Relaxed structures: F-43m InP(110) on P-4m2 AlInAs2(100) [zincblende (110)]

1 cell of InP(110) on 1 of AlInAs2(100), with [1-10] along [010]; the film is strained by +0.2% and −0.5% in the plane and +0.1% along its normal. The learned potential PET-MAD placed the film on the substrate, for up to three pairs of terminations. DFT then relaxed up to 6 Å on each side of the interface, with the rest of the substrate held and the rest of the film rigid, and the same atoms of each slab alone.

The strained slab of F-43m InP(110) alone (11 In and 11 P atoms), relaxed in r2SCAN+rVV10:
22
Lattice="4.1398 0 0 0 5.8982 0 0 0 34.56" pbc="T T F"
P 2.056 4.134 6.636
In 4.126 5.378 7.305
In 2.056 2.849 8.856
P 4.126 1.368 8.971
P 2.057 4.288 11.005
In 4.127 5.778 11.061
P 4.127 1.369 13.115
In 2.056 2.85 13.115
P 2.057 4.318 15.199
In 4.126 5.799 15.198
P 4.127 1.369 17.282
In 2.056 2.85 17.282
P 2.057 4.318 19.365
In 4.126 5.799 19.365
P 4.127 1.369 21.449
In 2.056 2.85 21.448
In 4.131 5.775 23.494
P 2.062 4.286 23.557
P 4.137 1.361 25.588
In 2.067 2.833 25.69
In 4.131 5.379 27.25
P 2.064 4.138 27.91

The interface (6 Al, 12 As, 17 In and 11 P atoms), relaxed in r2SCAN+rVV10:
46
Lattice="4.1398 0 0 0 5.8982 0 0 0 60.48" pbc="T T F"
As 4.136 1.471 7.141
Al 2.066 2.555 7.884
In 0.002 0.035 9.372
As 2.07 4.321 9.551
As 0 1.577 11.538
Al 2.07 2.933 11.593
In 0 0 13.636
As 2.07 4.297 13.636
As 0 1.601 15.706
Al 2.07 2.949 15.706
In 0 0 17.776
As 2.07 4.297 17.776
As 0 1.601 19.846
Al 2.07 2.949 19.846
In 0 0 21.916
As 2.07 4.297 21.916
As 0 1.601 23.986
Al 2.07 2.949 23.986
As 2.077 4.304 26.035
In 0.007 0.01 26.067
As 0.009 1.612 28.143
Al 2.079 2.951 28.085
As 2.084 4.326 30.109
In 0.014 0.008 30.214
P 0.015 1.393 32.339
In 2.085 2.868 32.298
P 2.085 4.336 34.384
In 0.017 5.813 34.399
P 0.02 1.388 36.473
In 2.089 2.868 36.464
P 2.095 4.333 38.545
In 0.024 5.815 38.544
P 0.025 1.384 40.628
In 2.094 2.866 40.628
P 2.095 4.333 42.711
In 0.024 5.815 42.711
P 0.025 1.384 44.795
In 2.094 2.866 44.794
P 2.095 4.333 46.878
In 0.024 5.815 46.878
In 2.099 2.841 48.923
P 0.03 1.352 48.986
P 2.105 4.325 51.018
In 0.036 5.797 51.119
In 2.1 2.445 52.679
P 0.032 1.204 53.339
